Relaxed point defects in Hf2Te3 (R-3)

Each is one defect in a periodic cell, named by the atoms that it adds and removes. Nearby atoms may have rearranged, and its site needn't be the most stable one. Unless it was free, the lattice is the bulk crystal's, which may come from another functional.

One interstitial Ni atom (Hf28NiTe42), relaxed in r2SCAN+rVV10 with the lattice free:
71
Lattice="6.98 8.0446 6.5569 10.483 -2.0111 -6.5703 -3.4907 10.0655 -6.5678" pbc="T T T"
Hf 7.016 8.07 -10.001
Te 9.474 4.021 -8.062
Te 5.835 6.174 -8.124
Te 2.252 7.995 -8.122
Te 9.266 7.974 -8.129
Te 5.907 10.048 -8.141
Te 9.286 12.166 -8.131
Hf 6.96 4.023 -6.621
Hf 3.485 10.07 -6.576
Hf 10.48 10.071 -6.549
Te -2.248 7.985 -5.052
Te 8.023 10.052 -5.056
Te 11.718 0.094 -5.038
Te 8.194 1.943 -5.017
Te 4.557 4.042 -5.022
Te 11.566 4.034 -5.01
Te 1.233 6.117 -5.026
Te 8.212 6.088 -5.014
Te 11.677 7.935 -5.035
Te 4.686 7.962 -5.033
Te 1.063 10.075 -5.02
Te 4.702 12.147 -5.019
Te 11.725 12.153 -5.014
Te 8.162 13.985 -5.03
Te 11.552 16.142 -5.045
Hf 6.965 4.017 -3.415
Hf 13.989 4.048 -3.409
Hf 0.001 4.057 -3.398
Hf 3.477 10.048 -3.412
Hf 10.396 9.961 -3.416
Hf 6.967 16.105 -3.423
Hf 3.497 2.022 -3.295
Hf 10.484 2.009 -3.289
Hf 0.013 8.035 -3.281
Hf 6.974 8.039 -3.303
Hf 13.978 7.976 -3.305
Hf 3.491 14.083 -3.287
Hf 10.433 14.171 -3.329
Hf 6.971 0.021 -3.171
Hf 10.484 6.035 -3.17
Hf 3.5 6.051 -3.171
Hf 6.965 12.042 -3.185
Hf -0.012 12.068 -3.162
Hf 14.173 12.084 -3.215
Ni 11.732 12.061 -2.432
Te 2.422 -0.003 -1.568
Te 5.773 2.109 -1.551
Te 9.242 3.941 -1.567
Te 2.275 3.954 -1.565
Te 5.915 6.018 -1.559
Te 16.265 8.142 -1.577
Te 12.804 9.927 -1.566
Te 5.752 9.973 -1.563
Te 2.413 12.056 -1.561
Te 9.345 12.064 -1.584
Te 5.785 14.165 -1.571
Te 12.897 6.012 -1.542
Te 2.296 8.134 -1.547
Te 9.244 8.112 -1.544
Te 2.27 16.018 -1.549
Hf 0.005 0.014 -0.008
Hf 3.498 6.03 -0.004
Hf 10.465 6.023 -0.006
Hf 6.974 12.066 0.001
Te 8.039 6.038 1.542
Te 4.728 8.116 1.517
Te 11.689 8.123 1.532
Te 4.563 12.049 1.537
Te 4.689 3.936 1.562
Te 8.173 9.972 1.553
Hf 6.967 8.038 3.395
